Relaxed structures from a DFT study of an O vacancy near the interface of amorphous HfO2 on amorphous In3GaZn2O8

They can include metastable forms and reference structures, such as a clean host or a free molecule. Learned potentials proposed many of the starting structures, and made any amorphous part.

A reaction's end (Ga10HHf40In30O159Zn20, charge +1), relaxed in r2SCAN:
260
Lattice="11 0 0 0 11 0 0 0 26.6804" pbc="T T T"
O 4.338 5.755 0.324
In 1.724 9.26 0.266
O 5.074 0.014 0.506
Ga 0.835 4.091 0.744
O 3.478 8.272 0.718
O 10.501 5.396 0.895
In 9.628 1.838 0.956
Zn 5.071 1.879 1.085
O 0.407 7.788 1.119
O 7.008 5.303 1.419
Zn 6.902 7.389 1.419
O 7.412 9.671 1.478
O 8.85 7.349 1.564
In 9.608 9.394 1.791
O 0.583 2.616 1.908
O 0.694 10.222 1.897
In 1.881 0.962 1.981
O 1.94 5.064 1.975
In 4.865 9.516 1.959
In 3.659 6.516 2.112
Zn 7.217 0.42 2.305
In 8.886 5.27 2.336
O 3.572 2.165 2.418
Ga 0.736 6.465 2.408
O 9.23 0.411 2.477
O 6.434 2.279 2.5
Zn 5.929 4.123 2.454
O 9.147 3.205 2.759
O 5.389 7.617 2.755
O 3.124 10.416 2.923
Zn 3.028 3.809 3.286
O 2.116 7.354 3.293
O 4.603 5.028 3.46
O 5.774 10.715 3.549
O 10.505 5.931 3.659
In 1.53 9.262 3.702
Zn 4.23 0.863 3.834
O 10.258 9.09 3.885
Zn 7.753 2.45 3.962
In 10.995 3.382 3.987
O 7.893 5.629 4.235
O 0.684 1.272 4.261
In 9.937 0.127 4.513
In 5.77 6.588 4.659
In 9.238 7.38 4.673
O 1.854 3.961 4.775
O 7.998 0.699 4.937
O 7.283 8.106 4.88
In 6.635 9.953 5.328
O 3.475 1.331 5.491
O 9.789 3.651 5.642
O 7.046 3.11 5.667
O 3.83 6.918 5.662
O 1.848 9.336 5.759
Ga 8.092 4.658 5.854
In 1.525 1.121 6.231
In 2.597 5.273 6.209
O 4.747 9.707 6.345
O 6.322 5.521 6.357
O 10.639 0.03 6.52
Ga 3.348 8.472 6.514
O 9.92 7.918 6.557
Ga 4.247 0.41 6.901
In 7.63 1.454 6.946
Zn 5.495 3.605 6.854
Zn 0.32 9.172 6.984
O 7.467 10.377 7.21
O 5.563 1.577 7.387
O 3.822 4.245 7.485
O 8.821 5.296 7.462
O 1.019 5.506 7.495
In 10.574 3.961 7.678
O 2.732 0.29 7.92
O 0.84 2.231 7.925
Ga 9.173 7.028 7.942
O 9.07 2.331 8.094
Zn 6.364 6.066 8.163
O 2.814 8.086 8.242
In 10.291 0.587 8.564
O 7.559 7.547 8.738
O 6.332 4.088 8.801
O 0.48 9.776 8.871
Zn 1.491 6.695 8.992
In 7.033 9.645 9.072
Zn 2.131 1.915 9.333
O 10.433 7.008 9.298
Zn 5.419 1.321 9.375
In 4.313 4.472 9.53
In 2.628 9.761 9.526
O 4.99 10.387 9.583
O 7.271 1.286 9.739
O 9.038 10.048 9.743
O 3.973 2.442 9.841
In 8.015 3.383 9.794
O 10.055 4.217 9.827
O 5.266 6.449 9.8
Ga 10.502 8.787 10.243
O 2.665 5.627 10.282
O 10.399 1.241 10.53
O 1.368 8.045 10.695
O 2.324 0.427 10.767
Ga 9.815 5.881 10.798
In 7.02 7.041 10.965
O 6.666 9.075 11.149
In 8.501 0.593 11.244
O 1.665 2.938 11.239
O 8.015 5.24 11.17
In 3.792 7.16 11.167
O 9.173 7.641 11.326
Ga 5.177 10.113 11.52
O 3.587 9.143 11.624
In 10.598 3.051 11.661
Zn 0.713 0.366 11.766
In 3.58 1.905 11.861
O 8.482 2.707 11.888
O 4.161 4.028 12.128
O 10.795 9.674 12.069
O 5.467 0.856 12.246
In 2.129 4.742 12.175
O 10.915 5.234 12.19
O 5.438 6.706 12.523
In 1.337 8.332 12.775
Zn 7.755 4.18 12.993
O 8.06 10.661 13.01
In 9.136 8.766 13.088
O 10.913 1.454 13.173
Ga 5.409 4.911 13.173
O 2.594 6.593 13.187
O 2.885 1.148 13.715
O 5.277 9.807 13.718
O 10.717 7.483 13.877
O 1.234 3.91 13.988
Zn 5.87 7.955 13.972
O 7.737 7.722 14.108
Hf 6.449 0.337 14.153
Zn 3.424 10.321 14.326
H 4.208 1.882 14.447
O 9.136 4.553 14.378
Hf 10.942 5.555 14.352
O 2.277 8.755 14.646
Zn 9.849 0.677 14.714
Hf 1.222 2.013 14.71
O 4.421 5.232 14.873
O 5.067 1.965 14.966
Hf 3.157 6.934 15.258
O 8.143 0.338 15.382
O 0.567 10.941 15.376
Zn 8.313 6.726 15.582
O 10.457 2.415 15.665
O 4.892 7.944 15.665
Hf 5.755 3.967 15.833
O 1.5 5.904 15.803
O 7.418 2.756 16.212
O 9.991 5.92 16.233
O 5.897 10.877 16.19
O 2.511 2.362 16.267
O 3.159 10.682 16.283
Hf 9.223 3.824 16.395
O 6.895 5.477 16.364
Hf 1.393 9.702 16.692
Hf 4.314 1.138 16.973
O 7.629 7.948 17.046
Hf 5.801 8.955 17.173
Hf 7.776 0.887 17.288
O 2.491 7.832 17.261
O 4.719 3.399 17.354
O 10.793 8.288 17.35
O 0.117 4.11 17.577
Hf 0.654 6.422 17.63
O 9.486 10.695 17.652
Hf 1.972 3.32 17.925
O 9.202 2.105 18.193
O 8.578 4.648 18.16
Hf 9.044 8.819 18.325
O 5.966 1.301 18.358
Hf 7.072 6.056 18.355
O 5.309 7.456 18.425
O 4.487 9.99 18.478
O 7.223 10.04 18.495
O 1.301 10.676 18.465
O 3.367 1.907 18.701
O 2.181 5.182 18.701
O 0.881 2.135 19.119
Hf 10.476 0.575 19.225
O 5.942 4.871 19.336
Hf 10.008 3.697 19.413
Hf 3.592 8.186 19.377
Hf 5.259 3.032 19.49
O 10.668 5.89 19.47
O 8.339 7.21 19.487
O 1.487 7.74 19.73
O 10.011 9.501 19.982
Hf 5.911 10.728 20.039
Hf 2.494 0.695 20.121
O 6.838 2.499 20.533
Hf 1.516 5.796 20.627
O 3.619 6.603 20.631
O 4.524 1.059 20.741
O 9.806 1.961 20.673
O 8.677 4.537 20.687
O 2.712 9.731 20.731
O 5.067 9.067 20.88
O 0.621 0.202 21.001
O 0.455 4.013 21.016
O 4.264 3.713 21.14
Hf 9.295 6.362 21.137
Hf 0.695 9.088 21.193
O 7.346 10.673 21.373
O 2.282 1.948 21.726
O 0.101 6.996 21.864
Hf 7.513 3.529 22.035
Hf 0.285 2.166 22.086
O 8.041 7.624 22.091
Hf 4.387 5.521 22.214
O 6.4 5.227 22.386
O 2.252 5.654 22.517
Hf 3.905 9.152 22.595
Hf 4.151 2.173 22.663
Hf 8.211 9.54 22.667
O 1.964 8.58 22.814
O 10.226 9.408 22.789
O 4.19 0.051 23.112
O 8.847 5.347 23.056
O 6.197 2.383 23.252
O 8.935 2.612 23.267
O 4.799 7.385 23.256
O 4.036 4.078 23.622
O 0.594 0.692 23.717
O 0.449 3.274 23.808
Hf 7.258 6.602 23.805
Hf 1.356 6.882 23.826
O 8.623 10.928 24.242
O 7.267 8.662 24.259
Hf 9.736 4.221 24.549
O 3.219 1.856 24.56
Hf 7.537 1.707 24.673
Hf 10.512 10.259 24.693
O 3.751 9.211 24.849
O 6.137 0.202 24.913
O 10.935 5.922 24.892
O 5.761 5.812 25
O 2.808 6.315 25.038
O 0.589 8.513 25.236
Hf 4.129 0.133 25.262
Hf 1.176 1.905 25.265
O 8.037 3.526 25.46
O 8.418 6.269 25.469
Hf 3.859 4.324 25.598
Hf 4.489 7.395 25.599
Hf 7.28 9.907 26.082
O 10.85 0.573 26.198
O 10.597 3.126 26.191
O 9.287 9.161 26.211
O 2.166 3.521 26.278
Zn 6.756 4.685 26.301
O 5.29 3.158 26.356
Hf 10.033 7.124 26.352
O 2.388 0.321 26.503
O 7.94 0.976 26.626
O 6.049 8.298 26.555

A reaction's end (Ga10HHf40In30O159Zn20, charge +1), relaxed in r2SCAN:
260
Lattice="11 0 0 0 11 0 0 0 26.6804" pbc="T T T"
O 4.342 5.749 0.325
In 1.725 9.256 0.27
O 5.084 0.002 0.498
Ga 0.832 4.085 0.745
O 3.48 8.266 0.715
O 10.5 5.392 0.892
In 9.623 1.832 0.955
Zn 5.082 1.867 1.087
O 0.407 7.781 1.116
O 7.009 5.29 1.418
Zn 6.9 7.377 1.422
O 7.417 9.674 1.481
O 8.848 7.342 1.554
In 9.609 9.389 1.792
O 0.581 2.61 1.906
O 0.695 10.216 1.897
In 1.881 0.957 1.986
O 1.939 5.057 1.975
In 4.868 9.509 1.959
In 3.659 6.507 2.113
Zn 7.224 0.406 2.341
In 8.888 5.264 2.336
O 3.576 2.158 2.417
Ga 0.737 6.46 2.407
O 9.236 0.407 2.479
O 6.439 2.269 2.504
Zn 5.935 4.113 2.465
O 9.15 3.199 2.76
O 5.389 7.609 2.755
O 3.126 10.41 2.92
Zn 3.031 3.8 3.291
O 2.117 7.351 3.287
O 4.604 5.02 3.461
O 5.772 10.7 3.557
O 10.504 5.928 3.657
In 1.532 9.257 3.704
Zn 4.232 0.854 3.837
O 10.258 9.083 3.884
Zn 7.761 2.448 3.969
In 10.998 3.374 3.99
O 7.89 5.617 4.234
O 0.692 1.265 4.261
In 9.943 0.12 4.519
In 5.767 6.579 4.663
In 9.238 7.372 4.677
O 1.856 3.955 4.778
O 7.999 0.686 4.934
O 7.282 8.095 4.876
In 6.637 9.938 5.341
O 3.484 1.334 5.493
O 9.787 3.639 5.644
O 7.046 3.097 5.673
O 3.829 6.907 5.666
O 1.847 9.321 5.758
Ga 8.089 4.649 5.857
In 1.53 1.124 6.238
In 2.604 5.258 6.224
O 4.745 9.699 6.343
O 6.319 5.509 6.36
O 10.642 0.033 6.525
Ga 3.348 8.463 6.518
O 9.912 7.919 6.557
Ga 4.254 0.406 6.901
In 7.635 1.439 6.948
Zn 5.498 3.587 6.867
Zn 0.317 9.169 6.982
O 7.474 10.365 7.219
O 5.57 1.562 7.408
O 3.826 4.227 7.499
O 8.822 5.298 7.455
O 1.018 5.501 7.497
In 10.572 3.955 7.682
O 2.735 0.279 7.909
O 0.846 2.23 7.933
Ga 9.161 7.032 7.943
O 9.066 2.32 8.102
Zn 6.363 6.057 8.165
O 2.821 8.073 8.246
In 10.3 0.581 8.58
O 7.549 7.554 8.742
O 6.341 4.072 8.803
O 0.481 9.763 8.863
Zn 1.486 6.688 8.996
In 7.044 9.668 9.102
Zn 2.139 1.904 9.347
O 10.421 7.002 9.295
Zn 5.421 1.3 9.404
In 4.325 4.442 9.548
In 2.628 9.755 9.52
O 4.995 10.363 9.605
O 7.278 1.235 9.763
In 8.013 3.36 9.8
O 10.053 4.212 9.822
O 5.275 6.428 9.802
O 9.049 10.039 9.767
O 3.981 2.42 9.875
Ga 10.51 8.783 10.248
O 2.671 5.613 10.275
O 10.409 1.231 10.539
O 2.322 0.418 10.739
O 1.349 8.018 10.691
Ga 9.815 5.879 10.792
In 7.026 7.043 10.954
O 1.666 2.922 11.245
O 8.02 5.243 11.168
In 3.8 7.142 11.153
O 6.679 9.077 11.193
In 8.523 0.584 11.289
O 9.176 7.639 11.336
Ga 5.162 10.092 11.549
In 10.596 3.05 11.647
O 3.564 9.115 11.612
Zn 0.75 0.381 11.811
In 3.575 1.888 11.915
O 8.473 2.713 11.874
O 4.175 4.022 12.118
O 10.812 9.68 12.073
In 2.142 4.723 12.163
O 10.927 5.233 12.176
O 5.445 0.849 12.264
O 5.444 6.704 12.526
In 1.348 8.332 12.767
Zn 7.768 4.182 12.996
In 9.141 8.781 13.081
O 8.092 10.691 13.091
O 10.829 1.472 13.164
Ga 5.428 4.901 13.167
O 2.571 6.566 13.199
O 2.651 0.963 13.578
O 5.224 9.791 13.691
O 10.722 7.486 13.876
Zn 5.89 7.989 13.938
O 1.239 3.88 13.973
Hf 6.36 0.38 14.191
O 7.757 7.774 14.174
Hf 10.985 5.554 14.318
Zn 3.386 10.312 14.288
O 9.174 4.555 14.375
Zn 9.773 0.677 14.667
Hf 1.204 1.971 14.671
O 2.286 8.715 14.656
O 4.419 5.196 14.854
O 5.201 1.946 15.089
Hf 3.159 6.911 15.252
O 8.047 0.578 15.406
O 0.469 10.876 15.361
Zn 8.468 6.855 15.626
O 10.469 2.376 15.679
O 4.991 7.792 15.697
Hf 5.649 3.822 15.808
O 1.531 5.87 15.809
H 6.01 6.358 16.061
O 5.828 10.746 16.15
O 2.485 2.334 16.226
O 10.045 5.937 16.206
O 3.113 10.664 16.258
O 7.436 2.968 16.35
Hf 9.311 3.839 16.371
O 6.642 5.654 16.354
Hf 1.36 9.7 16.672
Hf 4.285 1.134 16.863
O 7.652 7.931 17.093
Hf 5.814 8.957 17.204
Hf 7.771 0.991 17.323
O 2.483 7.817 17.26
O 4.585 3.479 17.372
O 10.77 8.293 17.365
O 0.143 4.137 17.575
Hf 0.683 6.435 17.636
O 9.442 10.74 17.674
Hf 2.022 3.328 17.89
O 8.581 4.764 18.075
O 9.219 2.17 18.197
O 5.928 1.321 18.279
Hf 7.086 6.073 18.447
Hf 9.044 8.854 18.362
O 1.276 10.694 18.448
O 5.311 7.431 18.451
O 4.482 9.952 18.488
O 7.201 10.054 18.503
O 3.359 1.875 18.658
O 2.186 5.188 18.715
O 0.896 2.173 19.11
Hf 10.486 0.614 19.215
Hf 10.031 3.748 19.403
O 5.957 4.834 19.358
Hf 3.591 8.182 19.377
Hf 5.227 3.011 19.475
O 10.67 5.908 19.471
O 8.332 7.255 19.547
O 1.487 7.746 19.731
O 10.019 9.531 19.992
Hf 5.897 10.727 20.042
Hf 2.487 0.706 20.102
O 6.828 2.448 20.493
O 8.633 4.564 20.626
Hf 1.524 5.807 20.634
O 3.62 6.607 20.648
O 4.511 1.069 20.72
O 9.807 1.999 20.664
O 2.706 9.743 20.726
O 5.068 9.071 20.889
O 0.616 0.224 20.994
O 0.428 4.042 21.027
O 4.264 3.708 21.138
Hf 9.306 6.36 21.164
Hf 0.699 9.103 21.197
O 7.332 10.659 21.377
O 2.278 1.963 21.715
O 0.113 7.008 21.869
Hf 7.514 3.501 21.988
Hf 0.282 2.174 22.085
O 8.051 7.618 22.115
Hf 4.394 5.516 22.22
O 6.409 5.206 22.383
O 2.255 5.648 22.523
Hf 3.907 9.15 22.6
Hf 4.143 2.173 22.66
Hf 8.205 9.539 22.677
O 1.967 8.585 22.816
O 10.224 9.412 22.788
O 8.861 5.334 23.032
O 4.186 0.053 23.105
O 6.198 2.377 23.222
O 8.928 2.611 23.247
O 4.808 7.378 23.256
O 4.039 4.072 23.625
O 0.588 0.694 23.713
O 0.446 3.275 23.808
Hf 7.259 6.59 23.805
Hf 1.361 6.882 23.83
O 8.622 10.927 24.24
O 7.26 8.656 24.267
Hf 9.732 4.223 24.546
O 3.213 1.853 24.556
Hf 7.534 1.707 24.658
Hf 10.512 10.257 24.694
O 3.764 9.209 24.844
O 6.135 0.205 24.904
O 10.939 5.92 24.889
O 5.762 5.805 25.002
O 2.813 6.315 25.041
O 0.591 8.512 25.236
Hf 4.129 0.132 25.26
Hf 1.172 1.903 25.264
O 8.03 3.524 25.445
O 8.43 6.248 25.453
Hf 3.857 4.32 25.601
Hf 4.496 7.392 25.601
Hf 7.274 9.913 26.089
O 10.853 0.568 26.199
O 10.59 3.122 26.188
O 9.283 9.157 26.208
O 2.161 3.519 26.276
Zn 6.749 4.668 26.303
O 5.285 3.146 26.352
Hf 10.033 7.122 26.351
O 2.392 0.316 26.503
O 7.942 0.977 26.611
O 6.051 8.294 26.565

A reaction's end (Ga10HHf40In30O159Zn20, charge +1), relaxed in r2SCAN:
260
Lattice="11 0 0 0 11 0 0 0 26.6804" pbc="T T T"
O 4.354 5.736 0.325
In 1.729 9.253 0.276
O 5.079 10.994 0.51
Ga 0.842 4.076 0.741
O 3.482 8.257 0.723
O 10.513 5.387 0.904
In 9.632 1.826 0.953
Zn 5.074 1.864 1.073
O 0.41 7.778 1.125
O 7.004 5.291 1.427
Zn 6.912 7.386 1.427
O 7.428 9.647 1.481
O 8.86 7.335 1.584
In 9.63 9.38 1.802
O 0.583 2.607 1.909
O 0.714 10.198 1.924
In 1.877 0.946 2.01
O 1.946 5.039 1.986
In 4.863 9.499 1.965
In 3.666 6.493 2.107
Zn 7.23 0.399 2.293
In 8.887 5.255 2.329
O 3.572 2.153 2.406
Ga 0.742 6.449 2.405
O 9.245 0.396 2.48
O 6.421 2.254 2.51
Zn 5.933 4.103 2.461
O 9.142 3.189 2.757
O 5.39 7.599 2.762
O 3.135 10.401 2.953
Zn 3.027 3.787 3.297
O 2.129 7.324 3.297
O 4.601 5.007 3.467
O 5.793 10.691 3.548
O 10.521 5.896 3.662
In 1.566 9.229 3.748
Zn 4.269 0.866 3.811
O 10.286 9.073 3.902
Zn 7.759 2.409 3.955
In 10.988 3.397 3.972
O 7.903 5.611 4.228
O 0.696 1.282 4.254
In 9.966 0.115 4.52
In 5.773 6.564 4.657
In 9.25 7.358 4.672
O 1.86 3.897 4.809
O 8.021 0.664 4.938
O 7.289 8.072 4.887
In 6.645 9.922 5.327
O 3.505 1.353 5.458
O 9.801 3.657 5.647
O 7.061 3.068 5.66
O 3.861 6.88 5.729
Ga 8.091 4.63 5.838
O 1.873 9.192 5.813
In 1.546 1.264 6.22
In 2.612 5.239 6.218
O 6.314 5.46 6.332
O 4.752 9.689 6.353
O 10.699 0.061 6.526
O 9.906 7.938 6.552
Ga 3.392 8.425 6.599
Zn 5.49 3.556 6.829
Ga 4.248 0.405 6.862
In 7.633 1.413 6.946
Zn 0.312 9.187 6.972
O 7.481 10.341 7.204
O 5.568 1.543 7.398
O 8.798 5.32 7.445
O 3.81 4.168 7.482
O 1.013 5.537 7.467
In 10.56 3.992 7.677
O 2.719 0.331 7.855
O 0.849 2.291 7.939
Ga 9.144 7.064 7.935
O 9.078 2.309 8.076
Zn 6.448 6.014 8.127
O 2.956 8.072 8.4
In 10.328 0.581 8.576
O 7.54 7.568 8.736
O 6.352 4.021 8.764
O 0.515 9.745 8.873
Zn 1.421 6.684 8.99
In 7.033 9.688 9.092
O 10.398 7.006 9.29
Zn 5.402 1.299 9.4
Zn 2.089 2.029 9.402
In 4.35 4.424 9.516
In 2.636 9.902 9.47
O 4.934 10.371 9.607
O 7.272 1.156 9.703
In 8.031 3.32 9.733
O 5.322 6.38 9.717
O 9.072 10.021 9.738
O 10.034 4.221 9.817
O 3.979 2.428 9.897
O 2.691 5.615 10.206
Ga 10.515 8.771 10.259
O 10.394 1.253 10.531
O 2.285 0.486 10.746
In 3.772 7.324 10.712
O 1.328 7.924 10.723
Ga 9.781 5.884 10.799
In 6.99 7.053 10.978
O 7.97 5.237 11.119
O 6.626 9.086 11.145
O 1.631 2.977 11.21
In 8.521 0.545 11.256
O 9.145 7.639 11.333
O 3.506 9.138 11.605
Ga 5.128 10.114 11.575
In 10.571 3.076 11.678
Zn 0.721 0.39 11.824
O 8.426 2.675 11.81
In 3.554 1.925 11.948
O 4.098 4.042 12.137
In 2.113 4.8 12.095
O 10.813 9.672 12.051
O 5.431 0.882 12.242
O 10.905 5.252 12.169
O 5.259 6.779 12.429
Zn 7.502 4.057 12.763
In 1.372 8.347 12.772
Ga 5.304 5.017 13.138
In 9.122 8.773 13.091
O 8.063 10.666 13.052
O 10.799 1.487 13.162
O 2.192 6.449 13.467
O 2.623 0.984 13.592
O 5.222 9.823 13.657
O 1.223 3.876 13.927
O 10.692 7.55 13.911
Zn 5.827 7.968 13.919
O 7.706 7.588 14.014
H 8.608 5.432 14.08
Hf 6.36 0.407 14.194
O 9.098 4.596 14.194
Hf 0.172 5.647 14.344
Zn 3.402 10.347 14.336
Zn 9.753 0.752 14.694
Hf 1.182 2.009 14.688
O 2.272 8.761 14.677
O 4.46 5.3 14.868
O 5.249 2.025 15.032
Hf 3.141 6.951 15.339
O 8.059 0.435 15.41
O 0.46 10.979 15.414
O 10.39 2.524 15.604
Zn 8.359 6.899 15.647
O 4.894 7.966 15.649
Hf 5.77 3.942 15.784
O 1.559 5.815 15.948
O 10.018 5.93 16.118
O 5.787 10.8 16.133
O 2.477 2.433 16.21
O 7.475 2.839 16.323
O 7.031 5.45 16.315
O 3.097 10.762 16.286
Hf 9.218 3.925 16.434
Hf 1.365 9.749 16.669
Hf 4.32 1.262 16.804
O 7.619 8.001 17.048
Hf 5.766 8.976 17.177
Hf 7.779 0.969 17.319
O 4.693 3.491 17.32
O 2.479 7.842 17.273
O 10.758 8.289 17.369
O 0.107 4.15 17.604
Hf 0.668 6.455 17.704
O 9.464 10.724 17.675
Hf 1.978 3.36 17.898
O 9.228 2.134 18.224
O 8.63 4.705 18.208
O 5.922 1.321 18.273
Hf 7.064 6.059 18.322
O 5.293 7.406 18.396
Hf 9.025 8.855 18.359
O 4.472 9.919 18.515
O 7.196 10.068 18.494
O 1.284 10.683 18.462
O 3.367 1.939 18.641
O 2.188 5.194 18.743
O 0.889 2.153 19.099
Hf 10.482 0.594 19.23
O 5.986 4.841 19.319
Hf 10.041 3.707 19.44
Hf 3.599 8.161 19.379
Hf 5.243 3.024 19.452
O 10.674 5.895 19.51
O 8.324 7.211 19.48
O 1.481 7.726 19.719
O 10.007 9.508 20.002
Hf 5.893 10.711 20.031
Hf 2.505 0.697 20.063
O 6.831 2.454 20.49
O 4.513 1.059 20.701
O 9.824 1.96 20.696
O 8.702 4.523 20.725
Hf 1.522 5.79 20.667
O 3.62 6.599 20.669
O 2.714 9.726 20.721
O 5.08 9.048 20.895
O 0.641 0.203 20.991
O 0.484 4.003 21.033
O 4.295 3.708 21.138
Hf 9.287 6.367 21.146
Hf 0.706 9.093 21.195
O 7.329 10.663 21.372
O 2.299 1.94 21.696
O 0.102 6.995 21.88
Hf 7.491 3.492 21.999
Hf 0.316 2.149 22.087
O 8.028 7.632 22.09
Hf 4.401 5.508 22.231
O 6.415 5.211 22.382
O 2.259 5.644 22.549
Hf 4.149 2.156 22.649
Hf 3.909 9.141 22.591
Hf 8.209 9.545 22.668
O 1.967 8.572 22.813
O 10.227 9.413 22.79
O 4.202 0.04 23.102
O 8.863 5.378 23.078
O 6.191 2.361 23.241
O 8.905 2.62 23.267
O 4.812 7.377 23.27
O 4.037 4.056 23.622
O 0.606 0.678 23.721
O 0.445 3.255 23.811
Hf 7.264 6.598 23.807
Hf 1.355 6.88 23.842
O 8.624 10.932 24.249
O 7.28 8.659 24.266
O 3.215 1.835 24.549
Hf 9.733 4.208 24.54
Hf 7.526 1.708 24.68
Hf 10.512 10.25 24.696
O 3.755 9.201 24.848
O 6.138 0.193 24.919
O 10.935 5.912 24.903
O 5.76 5.793 24.992
O 2.81 6.31 25.055
O 0.594 8.507 25.241
Hf 4.131 0.12 25.26
Hf 1.182 1.891 25.272
O 8.049 3.516 25.482
O 8.406 6.269 25.493
Hf 3.871 4.309 25.598
Hf 4.495 7.384 25.595
Hf 7.285 9.896 26.086
O 10.856 0.559 26.206
O 10.604 3.117 26.192
O 9.294 9.15 26.217
O 5.303 3.133 26.339
O 2.176 3.509 26.278
Zn 6.765 4.688 26.302
Hf 10.033 7.113 26.356
O 2.395 0.31 26.512
O 7.936 0.964 26.637
O 6.053 8.284 26.559
